Relaxed point defects in LiTa2GaSn2ZrO13 (C2221)

Each is one defect in a periodic cell, named by the atoms that it adds and removes. Nearby atoms may have rearranged, and its site needn't be the most stable one. Unless it was free, the lattice is the bulk crystal's, which may come from another functional.

One interstitial H atom (Ga8HLi8O104Sn16Ta16Zr8, charge +1), loosely relaxed in r2SCAN:
161
Lattice="0 -10.2632 0 0 -5.1316 -9.567 18.609 -2.5658 -4.7835" pbc="T T T"
O 14.293 -13.7 -13.214
O 14.307 -8.58 -13.217
O 15.771 -16.283 -13.073
O 15.764 -11.153 -13.076
O 17.028 -13.733 -12.931
O 17.033 -8.601 -12.928
Zr 11.809 -15.4 -11.951
Ta 17.263 -15.391 -11.963
Ta 15.461 -12.827 -11.952
Ta 17.262 -10.266 -11.967
Sn 9.764 -7.713 -11.973
Ta 15.472 -7.695 -11.95
Sn 9.764 -12.838 -11.943
Zr 11.807 -10.264 -11.948
O 17.029 -11.921 -10.987
O 17.032 -6.788 -10.986
O 11.383 -11.974 -10.863
O 5.531 -11.938 -10.943
O 10.123 -9.397 -10.866
O 5.554 -6.833 -10.929
O 11.366 -6.841 -10.862
O 10.129 -14.509 -10.814
O 15.768 -14.502 -10.839
O 15.769 -9.37 -10.838
O 14.296 -11.943 -10.693
O 7.224 -9.436 -10.669
O 8.453 -6.847 -10.697
O 14.297 -6.814 -10.693
O 7.24 -14.527 -10.629
O 13.058 -14.521 -10.605
O 8.495 -12.024 -10.58
O 13.061 -9.389 -10.608
Ta 3.133 -15.401 -9.59
Ga 14.517 -15.388 -9.565
Ta 1.347 -12.828 -9.569
Zr 6.73 -12.795 -9.61
Sn 12.677 -12.825 -9.565
Li 17.918 -12.832 -9.571
Ta 3.157 -10.269 -9.584
Sn 8.851 -10.274 -9.56
Ga 14.52 -10.259 -9.567
Ta 1.341 -7.706 -9.578
Zr 6.794 -7.725 -9.577
Sn 12.677 -7.687 -9.577
Li 17.92 -7.702 -9.568
Sn 8.839 -5.186 -9.597
O 1.596 -11.172 -8.603
O 1.574 -6.043 -8.611
O 2.857 -13.726 -8.461
O 7.229 -11.141 -8.475
O 13.069 -11.132 -8.521
O 2.845 -8.602 -8.462
O 8.47 -8.58 -8.477
O 7.207 -5.998 -8.49
O 13.058 -5.995 -8.528
O 14.296 -13.705 -8.438
O 0.008 -13.611 -8.371
O 14.283 -8.58 -8.43
O 0.002 -8.487 -8.377
O 8.434 -13.774 -8.262
O 11.382 -13.673 -8.254
O 4.331 -11.16 -8.324
O 15.765 -11.15 -8.291
O 10.166 -11.126 -8.275
O 11.38 -8.529 -8.273
O 4.288 -6.041 -8.316
O 10.113 -5.995 -8.264
O 15.759 -6.024 -8.293
O 5.564 -13.718 -8.228
O 5.543 -8.585 -8.225
O 17.026 -13.734 -8.148
O 17.022 -8.601 -8.146
H 7.971 -14.139 -7.406
Ga 4.097 -12.833 -7.183
Ta 15.463 -12.824 -7.172
Li 0.698 -10.266 -7.185
Sn 5.946 -10.27 -7.175
Ta 17.262 -10.261 -7.176
Zr 11.851 -10.21 -7.185
Ga 4.073 -7.733 -7.179
Sn 9.754 -7.697 -7.18
Ta 15.455 -7.697 -7.168
Sn 5.86 -5.183 -7.196
Li 0.69 -5.138 -7.185
Zr 11.816 -5.138 -7.168
Ta 17.256 -5.133 -7.181
Sn 9.888 -12.755 -7.108
O 17.035 -11.923 -6.207
O 17.022 -6.79 -6.204
O 5.563 -11.975 -6.145
O 4.312 -9.405 -6.056
O 10.147 -9.378 -6.082
O 15.77 -9.369 -6.051
O 5.534 -6.86 -6.136
O 11.371 -6.832 -6.074
O 4.311 -4.267 -6.06
O 7.298 -4.242 -6.057
O 10.159 -4.23 -6.065
O 15.767 -4.239 -6.057
O 0.007 -12.042 -5.987
O 11.442 -11.914 -6.049
O 0.003 -6.917 -5.987
O 2.854 -11.949 -5.903
O 8.507 -11.938 -5.883
O 14.312 -11.94 -5.898
O 7.236 -9.405 -5.881
O 2.842 -6.818 -5.908
O 8.473 -6.818 -5.886
O 14.288 -6.81 -5.91
O 1.578 -9.366 -5.759
O 13.077 -9.372 -5.813
O 13.065 -4.252 -5.827
O 1.571 -4.233 -5.76
Zr 6.834 -12.819 -4.797
Ta 3.145 -10.277 -4.787
Ga 14.524 -10.252 -4.772
Sn 8.864 -10.244 -4.779
Ta 1.338 -7.708 -4.793
Zr 6.81 -7.703 -4.788
Sn 12.662 -7.688 -4.768
Li 17.915 -7.7 -4.789
Ta 3.128 -5.141 -4.789
Sn 8.876 -5.144 -4.793
Ga 14.518 -5.132 -4.784
Ta 1.338 -2.571 -4.789
Sn 12.705 -2.563 -4.761
Li 17.921 -2.57 -4.788
O 1.58 -11.174 -3.818
O 1.578 -6.044 -3.818
O 7.222 -11.12 -3.709
O 13.074 -11.125 -3.722
O 2.85 -8.593 -3.677
O 8.468 -8.571 -3.669
O 7.211 -5.953 -3.74
O 13.058 -5.993 -3.738
O 2.852 -3.461 -3.68
O 8.475 -3.456 -3.716
O 0.002 -8.482 -3.589
O 0.002 -3.352 -3.59
O 4.316 -11.136 -3.52
O 10.127 -11.135 -3.474
O 11.371 -8.563 -3.475
O 4.313 -6.01 -3.535
O 10.127 -6.019 -3.474
O 5.559 -3.421 -3.473
O 11.387 -3.423 -3.485
O 5.563 -8.566 -3.425
Li 0.686 -10.266 -2.399
Sn 5.949 -10.265 -2.389
Ga 4.079 -7.704 -2.417
Li 0.69 -5.137 -2.397
Sn 5.93 -5.112 -2.426
Ga 4.092 -2.56 -2.41
O 4.327 -9.38 -1.264
O 4.318 -4.245 -1.288
O 0.008 -6.914 -1.201
O 0.004 -1.789 -1.207
O 2.852 -6.812 -1.128
O 2.846 -1.68 -1.13
O 1.583 -9.361 -0.98
O 1.585 -4.237 -0.979

One interstitial H atom (Ga8HLi8O104Sn16Ta16Zr8, charge -1), loosely relaxed in r2SCAN:
161
Lattice="0 -10.2632 0 0 -5.1316 -9.567 18.609 -2.5658 -4.7835" pbc="T T T"
O 18.603 -16.239 -13.161
O 14.294 -13.682 -13.222
H 18.562 -9.413 -13.239
O 14.195 -8.585 -13.199
O 15.727 -16.301 -13.07
O 15.779 -11.136 -13.135
O 16.984 -13.804 -12.969
O 16.813 -8.556 -12.988
Ta 17.369 -10.254 -12.182
Ta 17.206 -15.451 -11.993
Zr 11.806 -15.383 -11.952
Sn 9.765 -12.812 -11.964
Zr 11.816 -10.235 -11.963
Sn 9.75 -7.685 -11.959
Ta 15.511 -12.802 -11.948
Ta 15.371 -7.784 -11.882
O 17.039 -11.897 -11.062
O 16.961 -6.817 -10.978
O 10.139 -14.497 -10.86
O 5.559 -11.955 -10.935
O 11.384 -11.944 -10.874
O 10.141 -9.37 -10.858
O 15.783 -9.401 -10.855
O 5.53 -6.802 -10.914
O 11.368 -6.828 -10.862
O 18.596 -14.643 -10.801
O 15.769 -14.483 -10.831
O 7.234 -14.53 -10.67
O 8.477 -11.933 -10.674
O 14.29 -11.943 -10.708
O 7.224 -9.383 -10.658
O 8.464 -6.805 -10.673
O 14.251 -6.761 -10.668
O 13.048 -14.511 -10.598
O 13.092 -9.344 -10.629
Sn 8.856 -15.385 -9.574
Ga 14.513 -15.371 -9.556
Zr 6.809 -12.82 -9.582
Sn 12.671 -12.808 -9.575
Li 17.863 -12.753 -9.568
Ga 14.54 -10.262 -9.577
Ta 3.099 -10.245 -9.582
Sn 8.847 -10.247 -9.571
Zr 6.796 -7.675 -9.563
Sn 12.66 -7.672 -9.551
Li 17.91 -7.677 -9.573
Ta 3.224 -5.226 -9.637
Ta 1.402 -12.896 -9.549
Ta 1.233 -7.701 -9.367
O 1.62 -11.252 -8.569
O 2.885 -13.744 -8.47
O 8.479 -13.697 -8.48
O 7.233 -11.115 -8.481
O 13.061 -11.105 -8.541
O 8.476 -8.559 -8.474
O 1.793 -6.029 -8.525
O 7.257 -5.981 -8.469
O 13.056 -5.982 -8.501
O 14.302 -13.687 -8.443
O 18.595 -11.024 -8.404
O 0.02 -8.917 -8.35
O 2.842 -8.587 -8.412
O 14.301 -8.565 -8.444
O 18.602 -5.923 -8.392
O 11.384 -13.666 -8.268
O 15.769 -11.155 -8.297
O 4.313 -11.129 -8.312
O 10.137 -11.127 -8.28
O 11.377 -8.546 -8.268
O 4.417 -6.029 -8.335
O 10.142 -6.003 -8.28
O 15.761 -6.012 -8.285
O 5.574 -13.688 -8.219
O 5.562 -8.563 -8.215
O 17.049 -13.729 -8.13
O 17.031 -8.592 -8.146
Ga 4.092 -12.821 -7.206
Sn 9.754 -12.814 -7.186
Ta 15.465 -12.815 -7.169
Li 0.676 -10.372 -7.157
Sn 5.932 -10.267 -7.187
Zr 11.809 -10.252 -7.177
Ta 17.288 -10.243 -7.174
Ga 4.11 -7.692 -7.178
Sn 9.759 -7.685 -7.176
Ta 15.46 -7.689 -7.168
Li 0.811 -5.124 -7.211
Sn 5.957 -5.123 -7.178
Zr 11.792 -5.117 -7.169
Ta 17.278 -5.135 -7.169
O 17.023 -11.909 -6.209
O 17.03 -6.795 -6.201
O 5.546 -11.961 -6.137
O 11.372 -11.955 -6.089
O 10.137 -9.375 -6.082
O 15.765 -9.367 -6.064
O 0.005 -6.94 -6.054
O 5.56 -6.818 -6.128
O 11.384 -6.833 -6.08
O 4.316 -4.255 -6.061
O 10.128 -4.236 -6.08
O 15.765 -4.234 -6.059
O 4.316 -9.387 -6.049
O 2.845 -11.943 -5.907
O 8.473 -11.944 -5.885
O 14.29 -11.942 -5.912
O 7.225 -9.403 -5.885
O 2.856 -6.809 -5.912
O 8.481 -6.803 -5.883
O 14.288 -6.806 -5.918
O 7.232 -4.263 -5.875
O 1.573 -9.373 -5.761
O 13.064 -9.384 -5.83
O 1.582 -4.226 -5.765
O 13.056 -4.24 -5.84
Ta 1.323 -12.817 -4.819
Zr 6.8 -12.822 -4.787
Sn 12.652 -12.813 -4.786
Ta 3.144 -10.256 -4.787
Sn 8.852 -10.256 -4.791
Ga 14.517 -10.244 -4.764
Li 17.98 -7.793 -4.798
Ta 1.33 -7.695 -4.825
Zr 6.819 -7.69 -4.792
Sn 12.678 -7.692 -4.774
Ta 3.15 -5.122 -4.791
Sn 8.851 -5.117 -4.778
Ga 14.501 -5.113 -4.793
Li 17.766 -12.662 -4.673
O 1.577 -11.178 -3.822
O 1.567 -6.037 -3.843
O 13.05 -5.983 -3.751
O 7.228 -11.115 -3.7
O 13.038 -11.115 -3.749
O 2.845 -8.579 -3.689
O 8.481 -8.568 -3.69
O 7.225 -5.977 -3.693
O 2.838 -3.466 -3.674
O 8.462 -3.435 -3.68
O 4.306 -11.14 -3.522
O 10.13 -11.129 -3.488
O 5.552 -8.561 -3.461
O 11.378 -8.546 -3.483
O 4.31 -6.002 -3.526
O 10.14 -5.993 -3.491
O 11.351 -3.412 -3.496
O 5.542 -3.423 -3.433
Sn 5.948 -10.251 -2.41
Ga 4.095 -7.689 -2.409
Li 0.76 -5.08 -2.401
Sn 5.94 -5.118 -2.389
Ga 4.068 -2.574 -2.391
Li 0.7 -10.403 -2.317
O 4.345 -9.352 -1.298
O 4.31 -4.259 -1.268
O 0.022 -6.956 -1.185
O 0.044 -1.84 -1.206
O 2.841 -6.809 -1.135
O 2.835 -1.713 -1.108
O 1.623 -9.413 -0.973
O 1.556 -4.229 -0.901

One interstitial H atom (Ga8HLi8O104Sn16Ta16Zr8, atomic moments summing to 0.8 μB), loosely relaxed in r2SCAN:
161
Lattice="0 -10.2632 0 0 -5.1316 -9.567 18.609 -2.5658 -4.7835" pbc="T T T"
O 14.294 -13.71 -13.218
O 18.607 -11.049 -13.157
O 14.293 -8.58 -13.218
O 15.76 -16.297 -13.079
O 15.766 -11.158 -13.068
O 17.021 -13.74 -12.931
O 17.024 -8.615 -12.919
Zr 11.796 -15.394 -11.958
Ta 17.25 -15.404 -11.968
Sn 9.755 -12.828 -11.956
Zr 11.798 -10.262 -11.958
Sn 9.754 -7.696 -11.955
Ta 15.458 -12.831 -11.95
Ta 17.271 -10.274 -11.943
Ta 15.457 -7.712 -11.948
O 17.029 -11.935 -10.976
O 17.028 -6.799 -10.987
O 10.137 -14.511 -10.855
O 5.553 -11.961 -10.919
O 11.376 -11.968 -10.865
O 10.136 -9.381 -10.856
O 5.568 -6.808 -10.882
O 11.377 -6.838 -10.865
O 18.597 -14.622 -10.776
O 15.756 -14.513 -10.844
O 15.763 -9.382 -10.833
O 14.291 -11.953 -10.689
O 8.474 -11.945 -10.661
O 8.477 -6.813 -10.658
O 14.294 -6.823 -10.69
O 7.238 -14.528 -10.648
O 13.055 -14.525 -10.605
O 7.23 -9.406 -10.648
O 13.059 -9.391 -10.606
Li 18.018 -12.879 -9.571
Ta 1.337 -12.842 -9.591
Zr 6.814 -12.817 -9.562
Sn 12.656 -12.829 -9.566
Ta 3.14 -10.274 -9.578
Sn 8.855 -10.263 -9.56
Ga 14.502 -10.266 -9.563
Ta 1.343 -7.699 -9.561
Sn 12.658 -7.697 -9.565
Li 17.941 -7.691 -9.566
Ta 3.155 -5.135 -9.574
Sn 8.856 -5.127 -9.558
Ga 14.505 -5.133 -9.569
Zr 6.829 -7.7 -9.545
O 1.569 -11.167 -8.636
O 1.577 -6.034 -8.601
O 2.84 -13.722 -8.473
O 8.472 -13.705 -8.46
O 7.225 -11.118 -8.459
O 13.056 -11.136 -8.52
O 2.849 -8.593 -8.457
O 8.483 -8.578 -8.459
O 7.232 -5.985 -8.462
O 13.063 -6.006 -8.518
O 14.29 -13.711 -8.438
O -0.001 -13.616 -8.379
O 18.601 -11.03 -8.363
O 14.293 -8.577 -8.436
O 11.377 -13.687 -8.262
O 15.752 -11.152 -8.285
O 4.331 -11.138 -8.334
O 10.137 -11.144 -8.268
O 11.38 -8.555 -8.261
O 4.306 -6.006 -8.295
O 10.141 -6.011 -8.27
O 15.763 -6.018 -8.294
O 5.549 -13.699 -8.22
O 5.555 -8.562 -8.2
O 17.022 -8.597 -8.152
O 17.023 -13.731 -8.149
Ga 4.086 -12.824 -7.221
Sn 9.756 -12.828 -7.168
Ta 15.454 -12.836 -7.176
Li 0.742 -10.346 -7.152
Sn 5.931 -10.267 -7.163
Zr 11.8 -10.263 -7.169
Ta 17.236 -10.255 -7.172
Ga 4.099 -7.71 -7.172
Sn 9.763 -7.694 -7.167
Ta 15.453 -7.684 -7.183
Li 0.701 -5.13 -7.17
Sn 5.941 -5.128 -7.173
Zr 11.802 -5.129 -7.17
Ta 17.271 -5.127 -7.181
O 2.713 -11.86 -6.151
O 17.039 -11.929 -6.212
O 17.037 -6.792 -6.215
O 5.491 -11.955 -6.109
O 11.378 -11.971 -6.077
O 10.135 -9.384 -6.072
O 15.76 -9.368 -6.055
O 5.536 -6.815 -6.12
O 11.384 -6.838 -6.078
O 10.136 -4.251 -6.072
O 15.767 -4.243 -6.055
O 18.602 -9.48 -5.989
O 4.291 -9.397 -6.044
O 0.01 -6.915 -5.979
O 4.295 -4.229 -6.05
O 14.299 -11.951 -5.907
O 8.462 -11.948 -5.882
O 7.22 -9.408 -5.87
O 2.849 -6.806 -5.904
O 8.474 -6.814 -5.881
O 14.3 -6.816 -5.906
O 7.217 -4.27 -5.869
O 13.061 -9.392 -5.822
O 1.571 -9.339 -5.771
O 13.065 -4.259 -5.823
O 1.585 -4.221 -5.738
Ta 1.357 -12.802 -4.795
Zr 6.805 -12.825 -4.782
Ta 3.116 -10.313 -4.796
Sn 8.848 -10.263 -4.781
Ga 14.506 -10.264 -4.778
Ta 1.343 -7.712 -4.761
Zr 6.812 -7.695 -4.784
Sn 12.668 -7.697 -4.777
Li 17.918 -7.686 -4.773
Ta 3.153 -5.166 -4.808
Sn 8.85 -5.128 -4.78
Ga 14.514 -5.133 -4.777
Sn 12.665 -2.566 -4.779
Li 17.899 -2.57 -4.768
H 3.221 -12.293 -4.398
O 1.426 -11.08 -3.869
O 1.58 -6.029 -3.815
O 7.227 -11.121 -3.688
O 13.058 -11.134 -3.738
O 2.849 -8.601 -3.68
O 8.472 -8.577 -3.681
O 7.231 -5.988 -3.69
O 13.062 -6.002 -3.736
O 8.47 -3.442 -3.684
O 2.867 -3.459 -3.625
O 0.015 -3.33 -3.594
O 4.323 -11.113 -3.467
O 10.133 -11.142 -3.488
O 11.378 -8.553 -3.481
O 4.317 -6.003 -3.519
O 10.135 -6.01 -3.488
O 11.377 -3.423 -3.481
O 5.56 -8.559 -3.429
O 5.56 -3.422 -3.411
Li 0.593 -10.229 -2.378
Sn 5.965 -10.249 -2.378
Ga 4.101 -7.703 -2.402
Li 0.681 -5.127 -2.394
Sn 5.954 -5.134 -2.388
Ga 4.141 -2.573 -2.317
O 4.315 -9.378 -1.261
O 4.326 -4.258 -1.255
O 0.002 -1.78 -1.196
O 2.844 -6.814 -1.134
O 2.852 -1.681 -1.111
O 1.575 -9.368 -0.986
O 1.581 -4.216 -0.985
